Relaxed surfaces of Rh2SnIn2 (P-4c2)

Miller indices refer to the conventional cell with roughly a = 6.3 Å, c = 10.1 Å. A slab's termination, or an adsorbate's site, needn't be the most stable one. Unless it was free, the lattice is the bulk crystal's, which may come from another functional.

A (102) slab (24 In, 24 Rh and 12 Sn atoms), relaxed in r2SCAN with the first 24 atoms held:
60
Lattice="6.2613 0 0 0 15.8971 0 0 0 25.6567" pbc="T T F"
In 4.129 1.707 10.773
In 2.132 9.656 10.773
Sn 1.136 6.646 11.027
Sn 5.125 14.595 11.027
In 1.392 3.27 11.568
In 4.87 11.218 11.568
Rh 0 1.1 12.256
Rh 3.131 5.075 12.256
Rh 0 9.049 12.256
Rh 3.131 13.023 12.256
In 4.129 7.463 12.487
In 2.132 15.412 12.487
Rh 0 5.766 13.139
Rh 0 13.714 13.139
Rh 3.131 1.918 13.301
Rh 3.131 9.866 13.301
Sn 5.125 3.504 13.485
Sn 1.136 11.452 13.485
In 1.392 7.859 14.195
In 4.87 15.808 14.195
In 2.132 4.723 14.63
In 4.129 12.672 14.63
Sn 1.136 1.714 14.884
Sn 5.125 9.662 14.884
Sn 4.804 4.21 7.429
Sn 1.458 12.159 7.429
In 4.843 0.364 7.906
In 1.418 8.312 7.906
Rh 3.132 2.231 8.465
In 1.918 4.546 8.507
Rh 3.129 10.179 8.465
In 4.344 12.494 8.507
Rh 6.19 6.212 8.611
Rh 0.071 14.16 8.611
Rh 6.189 2.814 9.221
Rh 0.072 10.763 9.221
Sn 1.214 0.583 9.394
Rh 3.105 6.852 9.439
Sn 5.047 8.532 9.394
Rh 3.157 14.8 9.439
In 4.834 4.852 10.395
In 1.427 12.801 10.395
In 4.87 6.249 15.398
In 1.391 14.197 15.398
Rh 0.042 4.051 16.035
Rh 6.219 11.999 16.035
Rh 3.178 0.113 16.299
Rh 3.084 8.062 16.299
In 4.414 2.401 16.811
In 1.848 10.349 16.811
Rh 0.114 0.53 16.878
Rh 6.147 8.478 16.878
Rh 3.209 4.812 17.084
Rh 3.052 12.76 17.084
Sn 1.216 6.33 17.355
Sn 5.045 14.278 17.355
In 1.608 2.656 17.784
In 4.653 10.605 17.784
In 4.464 6.845 18.368
In 1.797 14.793 18.368

A (102) slab (24 In, 24 Rh and 12 Sn atoms), relaxed in r2SCAN with the first 30 atoms held:
60
Lattice="6.2613 0 0 0 15.8971 0 0 0 25.6567" pbc="T T F"
In 4.464 6.845 6.038
In 1.797 14.793 6.038
In 1.608 2.656 6.623
In 4.653 10.605 6.623
Sn 1.216 6.33 7.052
Sn 5.045 14.278 7.052
Rh 3.209 4.812 7.323
Rh 3.052 12.76 7.323
Rh 0.114 0.53 7.528
Rh 6.147 8.478 7.528
In 4.414 2.401 7.596
In 1.848 10.349 7.596
Rh 3.178 0.113 8.108
Rh 3.084 8.062 8.108
Rh 0.042 4.051 8.372
Rh 6.219 11.999 8.372
In 4.87 6.249 9.009
In 1.391 14.197 9.009
Sn 1.136 1.714 9.523
Sn 5.125 9.662 9.523
In 2.132 4.723 9.777
In 4.129 12.672 9.777
In 1.392 7.859 10.211
In 4.87 15.808 10.211
Sn 5.125 3.504 10.922
Sn 1.136 11.452 10.922
Rh 3.131 1.918 11.106
Rh 3.131 9.866 11.106
Rh 0 5.766 11.267
Rh 0 13.714 11.267
Rh 0.038 1.207 11.979
Rh 6.223 9.156 11.979
Rh 3.046 5.16 12.141
Rh 3.215 13.108 12.141
In 4.144 7.543 12.188
In 2.118 15.491 12.188
In 1.461 3.241 13.029
In 4.8 11.19 13.029
Sn 0.977 6.792 13.363
Sn 5.284 14.741 13.363
In 4.28 1.74 13.56
In 1.981 9.688 13.56
In 4.703 4.894 14.096
In 1.558 12.843 14.096
Rh 3.083 7.069 14.82
Rh 3.178 15.018 14.82
Rh 6.235 2.988 15.342
Rh 0.026 10.937 15.342
Sn 1.416 0.835 15.597
Sn 4.846 8.783 15.597
Rh 3.263 2.715 15.726
Rh 2.998 10.663 15.726
Rh 6.095 6.466 15.787
Rh 0.166 14.414 15.787
In 1.873 4.894 16.043
In 4.388 12.842 16.043
In 4.798 0.636 16.415
In 1.463 8.585 16.415
Sn 4.853 4.484 17.109
Sn 1.408 12.433 17.109

A (102) slab with H added as an adsorbate (1 H, 24 In, 24 Rh and 12 Sn atoms), relaxed in r2SCAN with the first 30 atoms held:
61
Lattice="6.2613 0 0 0 15.8971 0 0 0 25.6567" pbc="T T F"
Sn 4.804 4.21 6.179
Sn 1.458 12.159 6.179
In 4.843 0.364 6.656
In 1.418 8.312 6.656
Rh 3.132 2.231 7.215
Rh 3.129 10.179 7.215
In 1.918 4.546 7.257
In 4.344 12.494 7.257
Rh 6.19 6.212 7.361
Rh 0.071 14.16 7.361
Rh 6.189 2.814 7.971
Rh 0.072 10.763 7.971
Sn 1.214 0.583 8.144
Sn 5.047 8.532 8.144
Rh 3.105 6.852 8.189
Rh 3.157 14.8 8.189
In 4.834 4.852 9.145
In 1.427 12.801 9.145
In 4.129 1.707 9.523
In 2.132 9.656 9.523
Sn 1.136 6.646 9.777
Sn 5.125 14.595 9.777
In 1.392 3.27 10.318
In 4.87 11.218 10.318
Rh 0 1.1 11.006
Rh 3.131 5.075 11.006
Rh 0 9.049 11.006
Rh 3.131 13.023 11.006
In 4.129 7.463 11.237
In 2.132 15.412 11.237
Rh 0.04 5.729 11.882
Rh 6.205 13.696 11.904
Rh 3.139 1.924 11.973
Rh 3.105 9.874 11.987
Sn 5.145 3.458 12.33
Sn 1.105 11.424 12.328
In 1.464 7.832 13.019
In 4.782 15.817 13.037
In 2.221 4.529 13.354
In 4.05 12.472 13.372
Sn 1.165 1.62 13.556
Sn 5.081 9.54 13.558
In 4.868 6.189 14.133
In 1.378 14.227 14.109
Rh 0.082 4.006 14.769
Rh 6.218 12.001 14.84
Rh 3.095 0.161 15.13
Rh 3.136 8.025 15.132
Rh 0.104 0.451 15.583
Rh 6.126 8.366 15.573
In 1.774 10.23 15.612
In 4.508 2.375 15.708
Rh 3.241 4.748 15.826
Rh 2.902 12.692 15.842
Sn 1.241 6.253 16.085
H 1.186 12.553 16.088
Sn 4.933 14.259 16.071
In 1.67 2.554 16.447
In 4.587 10.471 16.447
In 4.505 6.731 17.157
In 1.785 14.84 17.205

A (102) slab with H added as an adsorbate (1 H, 24 In, 24 Rh and 12 Sn atoms), relaxed in r2SCAN with the first 30 atoms held:
61
Lattice="6.2613 0 0 0 15.8971 0 0 0 25.6567" pbc="T T F"
Sn 4.804 4.21 6.179
Sn 1.458 12.159 6.179
In 4.843 0.364 6.656
In 1.418 8.312 6.656
Rh 3.132 2.231 7.215
Rh 3.129 10.179 7.215
In 1.918 4.546 7.257
In 4.344 12.494 7.257
Rh 6.19 6.212 7.361
Rh 0.071 14.16 7.361
Rh 6.189 2.814 7.971
Rh 0.072 10.763 7.971
Sn 1.214 0.583 8.144
Sn 5.047 8.532 8.144
Rh 3.105 6.852 8.189
Rh 3.157 14.8 8.189
In 4.834 4.852 9.145
In 1.427 12.801 9.145
In 4.129 1.707 9.523
In 2.132 9.656 9.523
Sn 1.136 6.646 9.777
Sn 5.125 14.595 9.777
In 1.392 3.27 10.318
In 4.87 11.218 10.318
Rh 0 1.1 11.006
Rh 3.131 5.075 11.006
Rh 0 9.049 11.006
Rh 3.131 13.023 11.006
In 4.129 7.463 11.237
In 2.132 15.412 11.237
Rh 0.054 5.743 11.902
Rh 6.21 13.7 11.904
Rh 3.155 1.926 11.975
Rh 3.108 9.872 11.983
Sn 5.176 3.456 12.326
Sn 1.102 11.418 12.343
In 1.464 7.857 13.03
In 4.791 15.816 13.047
In 2.267 4.494 13.362
In 4.028 12.47 13.355
Sn 1.192 1.589 13.558
Sn 5.088 9.542 13.552
In 4.833 6.192 14.132
In 1.398 14.171 14.146
Rh 0.121 4.031 14.762
Rh 6.169 11.983 14.778
Rh 3.126 8.098 15.131
Rh 3.113 0.161 15.159
Rh 0.111 0.464 15.591
In 4.518 2.393 15.65
Rh 6.112 8.41 15.61
In 1.721 10.323 15.713
Rh 3.006 12.711 15.831
Rh 3.265 4.764 15.955
Sn 1.231 6.27 16.004
Sn 4.997 14.24 16.064
In 4.557 10.523 16.419
In 1.675 2.54 16.454
In 4.499 6.864 17.128
In 1.754 14.71 17.157
H 3.998 4.793 17.436

A (102) slab with H added as an adsorbate (1 H, 24 In, 24 Rh and 12 Sn atoms), relaxed in r2SCAN with the first 30 atoms held:
61
Lattice="6.2613 0 0 0 15.8971 0 0 0 25.6567" pbc="T T F"
In 4.464 6.845 6.038
In 1.797 14.793 6.038
In 1.608 2.656 6.623
In 4.653 10.605 6.623
Sn 1.216 6.33 7.052
Sn 5.045 14.278 7.052
Rh 3.209 4.812 7.323
Rh 3.052 12.76 7.323
Rh 0.114 0.53 7.528
Rh 6.147 8.478 7.528
In 4.414 2.401 7.596
In 1.848 10.349 7.596
Rh 3.178 0.113 8.108
Rh 3.084 8.062 8.108
Rh 0.042 4.051 8.372
Rh 6.219 11.999 8.372
In 4.87 6.249 9.009
In 1.391 14.197 9.009
Sn 1.136 1.714 9.523
Sn 5.125 9.662 9.523
In 2.132 4.723 9.777
In 4.129 12.672 9.777
In 1.392 7.859 10.211
In 4.87 15.808 10.211
Sn 5.125 3.504 10.922
Sn 1.136 11.452 10.922
Rh 3.131 1.918 11.106
Rh 3.131 9.866 11.106
Rh 0 5.766 11.267
Rh 0 13.714 11.267
Rh 6.234 9.149 11.981
Rh 0.059 1.173 12.082
Rh 3.059 5.207 12.11
In 2.133 15.436 12.059
In 4.146 7.567 12.207
Rh 3.222 13.075 12.16
In 1.395 3.36 12.928
In 4.794 11.143 13.044
Sn 0.937 6.783 13.385
Sn 5.242 14.67 13.384
In 4.215 1.711 13.542
In 1.996 9.633 13.571
In 4.613 4.866 14.124
In 1.573 12.755 14.114
Rh 3.048 7.049 14.834
Rh 3.174 14.975 14.933
Sn 1.28 0.842 14.989
Rh 6.173 2.996 15.293
Rh 0.034 10.852 15.337
Sn 4.828 8.726 15.626
Rh 3.201 2.625 15.717
Rh 6.063 6.405 15.802
Rh 2.987 10.607 15.76
Rh 0.251 14.382 15.815
In 1.843 4.828 16.035
In 4.433 12.766 16.052
H 1.954 14.474 16.196
In 4.85 0.643 16.424
In 1.44 8.518 16.444
Sn 4.803 4.417 17.112
Sn 1.334 12.223 17.206

A (102) slab with S added as an adsorbate (24 In, 24 Rh, 1 S and 12 Sn atoms), relaxed in r2SCAN with the first 30 atoms held:
61
Lattice="6.2613 0 0 0 15.8971 0 0 0 25.6567" pbc="T T F"
Sn 4.804 4.21 6.179
Sn 1.458 12.159 6.179
In 4.843 0.364 6.656
In 1.418 8.312 6.656
Rh 3.132 2.231 7.215
Rh 3.129 10.179 7.215
In 1.918 4.546 7.257
In 4.344 12.494 7.257
Rh 6.19 6.212 7.361
Rh 0.071 14.16 7.361
Rh 6.189 2.814 7.971
Rh 0.072 10.763 7.971
Sn 1.214 0.583 8.144
Sn 5.047 8.532 8.144
Rh 3.105 6.852 8.189
Rh 3.157 14.8 8.189
In 4.834 4.852 9.145
In 1.427 12.801 9.145
In 4.129 1.707 9.523
In 2.132 9.656 9.523
Sn 1.136 6.646 9.777
Sn 5.125 14.595 9.777
In 1.392 3.27 10.318
In 4.87 11.218 10.318
Rh 0 1.1 11.006
Rh 3.131 5.075 11.006
Rh 0 9.049 11.006
Rh 3.131 13.023 11.006
In 4.129 7.463 11.237
In 2.132 15.412 11.237
Rh 0.038 5.721 11.875
Rh 3.128 1.927 11.973
Rh 3.094 9.895 12.014
Rh 6.19 13.742 11.951
Sn 5.134 3.458 12.311
Sn 1.085 11.461 12.296
In 1.477 7.803 12.988
In 4.766 15.87 13.042
In 2.23 4.582 13.373
In 4.108 12.439 13.359
Sn 1.155 1.655 13.546
Sn 5.096 9.484 13.532
In 4.899 6.182 14.148
In 1.452 14.254 14.099
Rh 0.07 3.981 14.74
Rh 6.254 12.121 14.955
Rh 3.062 0.246 15.145
Rh 3.146 7.991 15.094
In 1.816 10.223 15.331
Rh 0.048 0.593 15.603
Rh 6.126 8.386 15.581
In 4.465 2.462 15.779
Rh 3.234 4.809 15.856
Rh 2.991 12.645 15.859
Sn 4.887 14.35 15.964
Sn 1.23 6.29 16.116
In 1.638 2.671 16.487
In 4.586 10.444 16.459
In 1.674 15.011 17.142
In 4.507 6.76 17.186
S 1.043 12.502 17.151

A (102) slab with S added as an adsorbate (24 In, 24 Rh, 1 S and 12 Sn atoms), relaxed in r2SCAN with the first 30 atoms held:
61
Lattice="6.2613 0 0 0 15.8971 0 0 0 25.6567" pbc="T T F"
In 4.464 6.845 6.038
In 1.797 14.793 6.038
In 1.608 2.656 6.623
In 4.653 10.605 6.623
Sn 1.216 6.33 7.052
Sn 5.045 14.278 7.052
Rh 3.209 4.812 7.323
Rh 3.052 12.76 7.323
Rh 0.114 0.53 7.528
Rh 6.147 8.478 7.528
In 4.414 2.401 7.596
In 1.848 10.349 7.596
Rh 3.178 0.113 8.108
Rh 3.084 8.062 8.108
Rh 0.042 4.051 8.372
Rh 6.219 11.999 8.372
In 4.87 6.249 9.009
In 1.391 14.197 9.009
Sn 1.136 1.714 9.523
Sn 5.125 9.662 9.523
In 2.132 4.723 9.777
In 4.129 12.672 9.777
In 1.392 7.859 10.211
In 4.87 15.808 10.211
Sn 5.125 3.504 10.922
Sn 1.136 11.452 10.922
Rh 3.131 1.918 11.106
Rh 3.131 9.866 11.106
Rh 0 5.766 11.267
Rh 0 13.714 11.267
Rh 0.021 1.203 11.971
In 4.117 7.446 11.991
Rh 6.181 9.105 12.096
Rh 3.177 13.157 12.092
Rh 3.041 5.082 12.2
In 2.108 15.522 12.204
In 4.868 11.336 12.89
In 1.427 3.181 13.092
Sn 1.035 6.679 13.406
Sn 5.296 14.738 13.378
In 2.037 9.641 13.533
In 4.273 1.714 13.564
In 1.619 12.804 14.104
In 4.645 4.805 14.232
Sn 4.956 8.817 14.819
Rh 3.157 14.985 14.808
Rh 3.094 6.995 15.013
Rh 0.054 10.957 15.269
Rh 6.162 2.91 15.439
Sn 1.372 0.754 15.625
Rh 3.172 2.65 15.716
Rh 3.026 10.573 15.703
Rh 6.024 6.536 15.805
Rh 0.164 14.335 15.791
In 4.384 12.766 16.029
In 1.728 4.824 16.107
In 4.749 0.539 16.397
In 1.336 8.64 16.438
Sn 1.437 12.354 17.101
S 4.13 6.587 17.18
Sn 4.759 4.064 17.427

A (102) slab with S added as an adsorbate (24 In, 24 Rh, 1 S and 12 Sn atoms), relaxed in r2SCAN with the first 30 atoms held:
61
Lattice="6.2613 0 0 0 15.8971 0 0 0 25.6567" pbc="T T F"
Sn 4.804 4.21 6.179
Sn 1.458 12.159 6.179
In 4.843 0.364 6.656
In 1.418 8.312 6.656
Rh 3.132 2.231 7.215
Rh 3.129 10.179 7.215
In 1.918 4.546 7.257
In 4.344 12.494 7.257
Rh 6.19 6.212 7.361
Rh 0.071 14.16 7.361
Rh 6.189 2.814 7.971
Rh 0.072 10.763 7.971
Sn 1.214 0.583 8.144
Sn 5.047 8.532 8.144
Rh 3.105 6.852 8.189
Rh 3.157 14.8 8.189
In 4.834 4.852 9.145
In 1.427 12.801 9.145
In 4.129 1.707 9.523
In 2.132 9.656 9.523
Sn 1.136 6.646 9.777
Sn 5.125 14.595 9.777
In 1.392 3.27 10.318
In 4.87 11.218 10.318
Rh 0 1.1 11.006
Rh 3.131 5.075 11.006
Rh 0 9.049 11.006
Rh 3.131 13.023 11.006
In 4.129 7.463 11.237
In 2.132 15.412 11.237
Rh 0.055 5.742 11.899
Rh 6.216 13.719 11.918
Rh 3.148 1.919 11.989
Rh 3.106 9.876 11.98
Sn 5.155 3.471 12.333
Sn 1.102 11.433 12.352
In 1.471 7.859 13.042
In 4.779 15.809 13.089
In 4.046 12.445 13.332
In 2.233 4.504 13.351
Sn 1.134 1.573 13.528
Sn 5.088 9.543 13.553
In 4.861 6.209 14.128
In 1.403 14.169 14.204
Rh 0.099 4.036 14.775
Rh 6.155 11.997 14.814
Rh 3.097 0.143 15.231
Rh 3.146 8.081 15.15
Rh 0.112 0.467 15.593
Rh 6.15 8.359 15.562
In 4.546 2.381 15.699
In 1.725 10.304 15.672
Rh 3.264 4.754 15.822
Rh 3.052 12.626 15.824
Sn 1.274 6.264 16.097
Sn 5.016 14.195 16.069
In 1.734 2.53 16.362
In 4.581 10.429 16.442
In 4.526 6.74 17.149
In 2.023 14.554 17.28
S 6.097 15.499 17.966

A (102) slab (24 In, 24 Rh and 12 Sn atoms), relaxed in r2SCAN with the first 30 atoms held:
60
Lattice="6.2613 0 0 0 15.8971 0 0 0 25.6567" pbc="T T F"
Sn 4.804 4.21 6.179
Sn 1.458 12.159 6.179
In 4.843 0.364 6.656
In 1.418 8.312 6.656
Rh 3.132 2.231 7.215
Rh 3.129 10.179 7.215
In 1.918 4.546 7.257
In 4.344 12.494 7.257
Rh 6.19 6.212 7.361
Rh 0.071 14.16 7.361
Rh 6.189 2.814 7.971
Rh 0.072 10.763 7.971
Sn 1.214 0.583 8.144
Sn 5.047 8.532 8.144
Rh 3.105 6.852 8.189
Rh 3.157 14.8 8.189
In 4.834 4.852 9.145
In 1.427 12.801 9.145
In 4.129 1.707 9.523
In 2.132 9.656 9.523
Sn 1.136 6.646 9.777
Sn 5.125 14.595 9.777
In 1.392 3.27 10.318
In 4.87 11.218 10.318
Rh 0 1.1 11.006
Rh 3.131 5.075 11.006
Rh 0 9.049 11.006
Rh 3.131 13.023 11.006
In 4.129 7.463 11.237
In 2.132 15.412 11.237
Rh 0.051 5.744 11.899
Rh 6.209 13.697 11.902
Rh 3.155 1.923 11.978
Rh 3.105 9.871 11.98
Sn 5.162 3.463 12.336
Sn 1.099 11.415 12.331
In 1.47 7.857 13.046
In 4.792 15.81 13.046
In 2.231 4.514 13.355
In 4.029 12.463 13.353
Sn 5.083 9.544 13.549
Sn 1.187 1.591 13.556
In 4.856 6.199 14.135
In 1.407 14.148 14.138
Rh 0.093 4.018 14.777
Rh 6.166 11.965 14.772
Rh 3.117 0.134 15.157
Rh 3.144 8.082 15.159
Rh 0.119 0.439 15.577
Rh 6.147 8.378 15.564
In 4.525 2.363 15.695
In 1.736 10.311 15.686
Rh 3.251 4.739 15.834
Rh 3.018 12.685 15.834
Sn 1.259 6.262 16.072
Sn 5.008 14.212 16.058
In 1.684 2.53 16.433
In 4.573 10.467 16.423
In 4.514 6.737 17.143
In 1.753 14.685 17.144
